Relaxed structures from a DFT study of gaseous CuCl(SMe2); name: chloro(dimethyl sulfide)copper

They can include metastable forms and fragments. An ion may have rearranged or come apart. Learned potentials proposed many of the starting structures.

The neutral form of CuCl(SMe2) (2 C, 1 Cl, 1 Cu, 6 H and 1 S atoms, singlet), relaxed in ωB97X-D3(BJ):
11
pbc="F F F"
Cu 0.314 -0.434 -2.091
Cl -0.335 -0.892 -4.032
C -0.058 1.496 0.379
S 0.91 0.038 -0.049
C 0.083 -1.205 0.958
H 0.316 2.321 -0.227
H 0.085 1.727 1.435
H -1.113 1.335 0.162
H 0.549 -2.165 0.735
H 0.226 -0.969 2.013
H -0.978 -1.253 0.717

The cation of CuCl(SMe2) (2 C, 1 Cl, 1 Cu, 6 H and 1 S atoms, charge +1, doublet), relaxed in ωB97X-D3(BJ):
11
pbc="F F F"
Cu 0.929 -0.107 -2.114
Cl -0.891 -0.584 -2.948
C -0.281 1.438 0.354
S 1.011 0.218 0.063
C 0.288 -1.285 0.742
H 0.043 2.375 -0.098
H -0.37 1.566 1.434
H -1.221 1.104 -0.08
H 0.98 -2.103 0.542
H 0.193 -1.143 1.819
H -0.681 -1.478 0.286

The anion of CuCl(SMe2) (2 C, 1 Cl, 1 Cu, 6 H and 1 S atoms, charge -1, doublet), relaxed in ωB97X-D3(BJ):
11
pbc="F F F"
Cu 0.589 -0.05 -1.53
Cl 1.096 0.58 -3.597
C -0.192 1.389 -0.403
S 0.672 -1.818 -0.187
C -0.168 -1.325 1.341
H -0.276 2.276 -1.034
H 0.48 1.57 0.44
H -1.171 1.07 -0.038
H -1.221 -1.097 1.163
H -0.109 -2.15 2.057
H 0.301 -0.446 1.787

The neutral form of Cu(SMe2) (2 C, 1 Cu, 6 H and 1 S atoms, doublet), relaxed in ωB97X-D3(BJ):
10
pbc="F F F"
Cu 0.328 -2.488 0.841
C 1.178 0.205 -0.74
S 0.473 -0.139 0.879
C -1.237 0.335 0.581
H 0.665 -0.369 -1.512
H 1.114 1.273 -0.956
H 2.225 -0.095 -0.708
H -1.295 1.402 0.363
H -1.795 0.121 1.492
H -1.658 -0.245 -0.241

The cation of Cu(SMe2) (2 C, 1 Cu, 6 H and 1 S atoms, charge +1, singlet), relaxed in ωB97X-D3(BJ):
10
pbc="F F F"
Cu 0.445 -2.411 0.923
C 1.15 0.194 -0.819
S 0.479 -0.213 0.806
C -1.24 0.307 0.631
H 0.588 -0.294 -1.613
H 1.107 1.277 -0.932
H 2.191 -0.126 -0.836
H -1.246 1.389 0.495
H -1.756 0.062 1.559
H -1.719 -0.185 -0.213

The anion of Cu(SMe2) (2 C, 1 Cu, 6 H and 1 S atoms, charge -1, singlet), relaxed in ωB97X-D3(BJ):
10
pbc="F F F"
Cu -0.622 -3.368 -0.692
C 1.268 0.308 -0.573
S 0.558 1.142 0.856
C -1.111 0.473 0.756
H 1.105 -0.769 -0.502
H 0.822 0.675 -1.5
H 2.339 0.519 -0.581
H -1.628 0.844 -0.131
H -1.652 0.795 1.648
H -1.079 -0.618 0.718
